Relaxed surfaces of SiC (P63mc)

Miller indices refer to the conventional cell with roughly a = 3.1 Å, c = 20.1 Å. A slab's termination, or an adsorbate's site, needn't be the most stable one. Unless it was free, the lattice is the bulk crystal's, which may come from another functional.

A (11-20) slab (40 C and 40 Si atoms), relaxed in r2SCAN:
80
Lattice="5.333 0 0 0 20.1366 0 0 0 19.878" pbc="T T F"
C 1.785 4.349 6.839
C 3.548 14.418 6.839
C 0.002 1.852 6.864
C 3.52 6.854 6.92
C 1.775 9.415 6.856
C 5.331 11.92 6.864
C 1.813 16.922 6.92
C 3.558 19.484 6.856
Si 5.136 0.114 7.105
Si 1.584 2.613 7.086
Si 3.361 5.117 7.102
Si 1.955 7.67 7.078
Si 0.197 10.182 7.105
Si 3.749 12.681 7.086
Si 1.972 15.186 7.102
Si 3.378 17.738 7.078
Si 4.436 2.502 8.345
Si 0.902 5.015 8.335
Si 2.681 10.052 8.347
Si 0.897 12.57 8.345
Si 4.431 15.083 8.335
Si 2.652 20.12 8.347
C 2.672 1.859 8.38
C 4.466 4.38 8.385
C 0.885 6.9 8.379
Si 4.459 7.524 8.363
C 4.441 9.404 8.381
C 2.661 11.928 8.38
C 0.866 14.448 8.385
C 4.448 16.969 8.379
Si 0.874 17.593 8.363
C 0.892 19.472 8.381
C 5.303 1.892 9.939
Si 1.756 2.514 9.939
C 1.767 4.407 9.939
Si 3.558 5.028 9.939
C 3.589 6.922 9.939
Si 1.807 7.549 9.939
C 1.813 9.44 9.939
Si 0.029 10.066 9.939
C 0.03 11.96 9.939
Si 3.577 12.582 9.939
C 3.566 14.476 9.939
Si 1.775 15.096 9.939
C 1.744 16.991 9.939
Si 3.526 17.618 9.939
C 3.52 19.508 9.939
Si 5.304 20.135 9.939
C 2.672 1.859 11.497
Si 4.436 2.502 11.533
C 4.466 4.38 11.493
Si 0.902 5.015 11.543
C 0.885 6.9 11.499
Si 4.459 7.524 11.515
C 4.441 9.404 11.497
Si 2.681 10.052 11.531
C 2.661 11.928 11.497
Si 0.897 12.57 11.533
C 0.866 14.448 11.493
Si 4.431 15.083 11.543
C 4.448 16.969 11.499
Si 0.874 17.593 11.515
C 0.892 19.472 11.497
Si 2.652 20.12 11.531
Si 5.136 0.114 12.773
Si 1.584 2.613 12.792
Si 3.361 5.117 12.776
Si 1.955 7.67 12.8
Si 0.197 10.182 12.773
Si 3.749 12.681 12.792
Si 1.972 15.186 12.776
Si 3.378 17.738 12.8
C 0.002 1.852 13.014
C 1.785 4.349 13.039
C 3.52 6.854 12.958
C 1.775 9.415 13.022
C 5.331 11.92 13.014
C 3.548 14.418 13.039
C 1.813 16.922 12.958
C 3.558 19.484 13.022

A (11-20) slab with H added as an adsorbate (40 C, 1 H and 40 Si atoms, net moment 1 μB), relaxed in r2SCAN with the first 48 atoms held:
81
Lattice="5.333 0 0 0 20.1366 0 0 0 19.878" pbc="T T F"
C 0.002 1.852 5.614
C 1.785 4.349 5.589
C 1.775 9.415 5.606
C 5.331 11.92 5.614
C 3.548 14.418 5.589
C 3.558 19.484 5.606
C 3.52 6.854 5.67
C 1.813 16.922 5.67
Si 1.584 2.613 5.836
Si 1.955 7.67 5.828
Si 3.749 12.681 5.836
Si 3.378 17.738 5.828
Si 5.136 0.114 5.855
Si 3.361 5.117 5.852
Si 0.197 10.182 5.855
Si 1.972 15.186 5.852
C 2.672 1.859 7.13
Si 4.436 2.502 7.095
C 4.466 4.38 7.135
Si 0.902 5.015 7.085
C 0.885 6.9 7.129
Si 4.459 7.524 7.113
C 4.441 9.404 7.131
Si 2.681 10.052 7.097
C 2.661 11.928 7.13
Si 0.897 12.57 7.095
C 0.866 14.448 7.135
Si 4.431 15.083 7.085
C 4.448 16.969 7.129
Si 0.874 17.593 7.113
C 0.892 19.472 7.131
Si 2.652 20.12 7.097
C 5.303 1.892 8.689
Si 1.756 2.514 8.689
C 1.767 4.407 8.689
Si 3.558 5.028 8.689
C 3.589 6.922 8.689
Si 1.807 7.549 8.689
C 1.813 9.44 8.689
Si 0.029 10.066 8.689
C 0.03 11.96 8.689
Si 3.577 12.582 8.689
C 3.566 14.476 8.689
Si 1.775 15.096 8.689
C 1.744 16.991 8.689
Si 3.526 17.618 8.689
C 3.52 19.508 8.689
Si 5.304 20.135 8.689
C 2.675 1.866 10.248
C 4.475 4.384 10.241
C 0.889 6.914 10.243
C 4.459 9.413 10.223
Si 2.698 10.059 10.221
C 0.868 14.449 10.241
C 4.448 16.976 10.245
C 0.893 19.479 10.245
Si 4.441 2.502 10.282
Si 0.911 5.016 10.288
Si 4.457 7.544 10.258
C 2.658 11.928 10.265
Si 0.882 12.562 10.299
Si 4.432 15.09 10.29
Si 0.874 17.598 10.265
Si 2.654 20.123 10.281
Si 5.138 0.116 11.523
Si 1.587 2.617 11.542
Si 3.379 5.109 11.531
Si 1.97 15.199 11.519
Si 3.375 17.742 11.547
Si 1.967 7.605 11.553
Si 3.765 12.711 11.552
C 3.549 6.85 11.725
Si 0.025 10.135 11.726
C 1.806 16.937 11.713
C 0.006 1.858 11.767
C 1.794 4.358 11.788
C 1.757 9.393 11.787
C 5.326 11.931 11.781
C 3.547 14.447 11.786
C 3.56 19.489 11.771
H 2.313 9.745 12.662

A (11-20) slab with H added as an adsorbate (40 C, 1 H and 40 Si atoms, net moment 0.9 μB), relaxed in r2SCAN with the first 48 atoms held:
81
Lattice="5.333 0 0 0 20.1366 0 0 0 19.878" pbc="T T F"
C 0.002 1.852 5.614
C 1.785 4.349 5.589
C 1.775 9.415 5.606
C 5.331 11.92 5.614
C 3.548 14.418 5.589
C 3.558 19.484 5.606
C 3.52 6.854 5.67
C 1.813 16.922 5.67
Si 1.584 2.613 5.836
Si 1.955 7.67 5.828
Si 3.749 12.681 5.836
Si 3.378 17.738 5.828
Si 5.136 0.114 5.855
Si 3.361 5.117 5.852
Si 0.197 10.182 5.855
Si 1.972 15.186 5.852
C 2.672 1.859 7.13
Si 4.436 2.502 7.095
C 4.466 4.38 7.135
Si 0.902 5.015 7.085
C 0.885 6.9 7.129
Si 4.459 7.524 7.113
C 4.441 9.404 7.131
Si 2.681 10.052 7.097
C 2.661 11.928 7.13
Si 0.897 12.57 7.095
C 0.866 14.448 7.135
Si 4.431 15.083 7.085
C 4.448 16.969 7.129
Si 0.874 17.593 7.113
C 0.892 19.472 7.131
Si 2.652 20.12 7.097
C 5.303 1.892 8.689
Si 1.756 2.514 8.689
C 1.767 4.407 8.689
Si 3.558 5.028 8.689
C 3.589 6.922 8.689
Si 1.807 7.549 8.689
C 1.813 9.44 8.689
Si 0.029 10.066 8.689
C 0.03 11.96 8.689
Si 3.577 12.582 8.689
C 3.566 14.476 8.689
Si 1.775 15.096 8.689
C 1.744 16.991 8.689
Si 3.526 17.618 8.689
C 3.52 19.508 8.689
Si 5.304 20.135 8.689
C 4.467 4.381 10.243
C 0.885 6.903 10.25
C 4.443 9.41 10.247
C 2.663 11.934 10.243
C 0.868 14.466 10.227
C 4.435 16.955 10.243
Si 0.862 17.596 10.22
C 2.673 1.857 10.251
Si 4.437 2.507 10.281
Si 0.902 5.02 10.292
Si 4.459 7.531 10.265
Si 2.682 10.059 10.28
Si 0.898 12.584 10.275
Si 4.422 15.06 10.29
C 0.885 19.471 10.251
Si 2.651 20.119 10.28
Si 5.134 0.131 11.525
Si 1.586 2.623 11.54
Si 3.363 5.125 11.526
Si 1.956 7.68 11.548
Si 0.2 10.194 11.523
Si 3.75 12.695 11.541
Si 3.403 17.757 11.518
C 3.52 6.86 11.707
Si 1.849 15.071 11.714
C 0.004 1.862 11.768
C 1.788 4.354 11.789
C 1.777 9.423 11.773
C 0.002 11.932 11.759
C 3.527 14.433 11.768
C 1.783 16.96 11.757
C 3.559 19.488 11.794
H 1.291 17.369 12.645

A (11-20) slab with H added as an adsorbate (40 C, 1 H and 40 Si atoms, net moment 1 μB), relaxed in r2SCAN with the first 48 atoms held:
81
Lattice="5.333 0 0 0 20.1366 0 0 0 19.878" pbc="T T F"
C 0.002 1.852 5.614
C 1.785 4.349 5.589
C 1.775 9.415 5.606
C 5.331 11.92 5.614
C 3.548 14.418 5.589
C 3.558 19.484 5.606
C 3.52 6.854 5.67
C 1.813 16.922 5.67
Si 1.584 2.613 5.836
Si 1.955 7.67 5.828
Si 3.749 12.681 5.836
Si 3.378 17.738 5.828
Si 5.136 0.114 5.855
Si 3.361 5.117 5.852
Si 0.197 10.182 5.855
Si 1.972 15.186 5.852
C 2.672 1.859 7.13
Si 4.436 2.502 7.095
C 4.466 4.38 7.135
Si 0.902 5.015 7.085
C 0.885 6.9 7.129
Si 4.459 7.524 7.113
C 4.441 9.404 7.131
Si 2.681 10.052 7.097
C 2.661 11.928 7.13
Si 0.897 12.57 7.095
C 0.866 14.448 7.135
Si 4.431 15.083 7.085
C 4.448 16.969 7.129
Si 0.874 17.593 7.113
C 0.892 19.472 7.131
Si 2.652 20.12 7.097
C 5.303 1.892 8.689
Si 1.756 2.514 8.689
C 1.767 4.407 8.689
Si 3.558 5.028 8.689
C 3.589 6.922 8.689
Si 1.807 7.549 8.689
C 1.813 9.44 8.689
Si 0.029 10.066 8.689
C 0.03 11.96 8.689
Si 3.577 12.582 8.689
C 3.566 14.476 8.689
Si 1.775 15.096 8.689
C 1.744 16.991 8.689
Si 3.526 17.618 8.689
C 3.52 19.508 8.689
Si 5.304 20.135 8.689
C 2.674 1.861 10.245
C 4.476 4.381 10.232
C 0.899 6.928 10.231
C 4.436 9.397 10.234
Si 2.694 10.047 10.232
C 0.867 14.446 10.246
C 4.449 16.97 10.249
C 0.892 19.474 10.247
Si 4.437 2.512 10.28
Si 0.907 5.035 10.29
Si 4.457 7.494 10.275
C 2.665 11.923 10.255
Si 0.903 12.572 10.279
Si 4.433 15.089 10.291
Si 0.874 17.6 10.264
Si 2.652 20.126 10.281
Si 5.138 0.125 11.523
Si 1.59 2.628 11.539
Si 3.4 5.124 11.548
Si 0.144 10.192 11.511
Si 3.75 12.698 11.54
Si 1.971 15.194 11.527
Si 3.381 17.748 11.55
C 1.714 9.35 11.647
C 3.524 6.858 11.698
C 1.815 16.926 11.704
C 0.007 1.858 11.76
C 1.807 4.356 11.769
Si 1.826 7.491 11.831
C 0 11.924 11.773
C 3.548 14.425 11.791
C 3.561 19.488 11.772
H 1.078 7.092 13.04

A (11-20) slab (40 C and 40 Si atoms), relaxed in HSE06+D4 with the first 48 atoms held:
80
Lattice="5.333 0 0 0 20.1366 0 0 0 19.878" pbc="T T F"
C 0.002 1.852 5.614
C 1.785 4.349 5.589
C 1.775 9.415 5.606
C 5.331 11.92 5.614
C 3.548 14.418 5.589
C 3.558 19.484 5.606
C 3.52 6.854 5.67
C 1.813 16.922 5.67
Si 1.584 2.613 5.836
Si 1.955 7.67 5.828
Si 3.749 12.681 5.836
Si 3.378 17.738 5.828
Si 5.136 0.114 5.855
Si 3.361 5.117 5.852
Si 0.197 10.182 5.855
Si 1.972 15.186 5.852
C 2.672 1.859 7.13
Si 4.436 2.502 7.095
C 4.466 4.38 7.135
Si 0.902 5.015 7.085
C 0.885 6.9 7.129
Si 4.459 7.524 7.113
C 4.441 9.404 7.131
Si 2.681 10.052 7.097
C 2.661 11.928 7.13
Si 0.897 12.57 7.095
C 0.866 14.448 7.135
Si 4.431 15.083 7.085
C 4.448 16.969 7.129
Si 0.874 17.593 7.113
C 0.892 19.472 7.131
Si 2.652 20.12 7.097
C 5.303 1.892 8.689
Si 1.756 2.514 8.689
C 1.767 4.407 8.689
Si 3.558 5.028 8.689
C 3.589 6.922 8.689
Si 1.807 7.549 8.689
C 1.813 9.44 8.689
Si 0.029 10.066 8.689
C 0.03 11.96 8.689
Si 3.577 12.582 8.689
C 3.566 14.476 8.689
Si 1.775 15.096 8.689
C 1.744 16.991 8.689
Si 3.526 17.618 8.689
C 3.52 19.508 8.689
Si 5.304 20.135 8.689
C 2.674 1.857 10.233
C 4.466 4.378 10.23
C 0.878 6.899 10.234
C 4.438 9.401 10.234
C 2.659 11.926 10.233
C 0.867 14.446 10.23
C 4.455 16.967 10.234
C 0.895 19.469 10.234
Si 4.432 2.504 10.266
Si 0.896 5.016 10.274
Si 4.457 7.524 10.25
Si 2.683 10.053 10.264
Si 0.901 12.572 10.266
Si 4.437 15.085 10.274
Si 0.876 17.592 10.25
Si 2.65 20.122 10.264
Si 5.134 0.115 11.489
Si 1.579 2.615 11.507
Si 3.349 5.122 11.489
Si 1.954 7.673 11.514
Si 0.199 10.183 11.489
Si 3.754 12.684 11.507
Si 1.984 15.19 11.489
Si 3.379 17.742 11.514
C 0.005 1.848 11.736
C 3.512 6.853 11.684
C 1.77 9.413 11.742
C 5.328 11.917 11.736
C 1.821 16.922 11.684
C 3.563 19.482 11.742
C 1.783 4.346 11.759
C 3.55 14.415 11.759

A (11-20) slab with H added as an adsorbate (40 C, 1 H and 40 Si atoms, net moment 1 μB), relaxed in HSE06+D4 with the first 48 atoms held:
81
Lattice="5.333 0 0 0 20.1366 0 0 0 19.878" pbc="T T F"
C 0.002 1.852 5.614
C 1.785 4.349 5.589
C 1.775 9.415 5.606
C 5.331 11.92 5.614
C 3.548 14.418 5.589
C 3.558 19.484 5.606
C 3.52 6.854 5.67
C 1.813 16.922 5.67
Si 1.584 2.613 5.836
Si 1.955 7.67 5.828
Si 3.749 12.681 5.836
Si 3.378 17.738 5.828
Si 5.136 0.114 5.855
Si 3.361 5.117 5.852
Si 0.197 10.182 5.855
Si 1.972 15.186 5.852
C 2.672 1.859 7.13
Si 4.436 2.502 7.095
C 4.466 4.38 7.135
Si 0.902 5.015 7.085
C 0.885 6.9 7.129
Si 4.459 7.524 7.113
C 4.441 9.404 7.131
Si 2.681 10.052 7.097
C 2.661 11.928 7.13
Si 0.897 12.57 7.095
C 0.866 14.448 7.135
Si 4.431 15.083 7.085
C 4.448 16.969 7.129
Si 0.874 17.593 7.113
C 0.892 19.472 7.131
Si 2.652 20.12 7.097
C 5.303 1.892 8.689
Si 1.756 2.514 8.689
C 1.767 4.407 8.689
Si 3.558 5.028 8.689
C 3.589 6.922 8.689
Si 1.807 7.549 8.689
C 1.813 9.44 8.689
Si 0.029 10.066 8.689
C 0.03 11.96 8.689
Si 3.577 12.582 8.689
C 3.566 14.476 8.689
Si 1.775 15.096 8.689
C 1.744 16.991 8.689
Si 3.526 17.618 8.689
C 3.52 19.508 8.689
Si 5.304 20.135 8.689
C 2.678 1.863 10.234
C 4.475 4.382 10.228
C 0.881 6.912 10.229
Si 4.455 7.545 10.241
C 4.457 9.411 10.206
Si 2.701 10.064 10.206
C 2.658 11.928 10.249
C 0.868 14.449 10.228
C 4.455 16.975 10.23
Si 0.876 17.597 10.249
C 0.898 19.477 10.232
Si 4.438 2.504 10.264
Si 0.905 5.017 10.269
Si 0.886 12.562 10.281
Si 4.438 15.091 10.271
Si 2.653 20.124 10.263
Si 5.137 0.117 11.489
Si 1.582 2.618 11.506
Si 3.364 5.114 11.491
Si 1.968 7.613 11.513
Si 3.773 12.712 11.517
Si 1.983 15.202 11.481
Si 3.377 17.743 11.512
C 0.009 1.854 11.738
C 3.539 6.849 11.7
Si 0.024 10.132 11.708
C 1.814 16.936 11.687
C 3.566 19.487 11.742
C 1.791 4.354 11.758
C 1.762 9.393 11.756
C 5.325 11.93 11.75
C 3.549 14.444 11.757
H 2.321 9.732 12.632
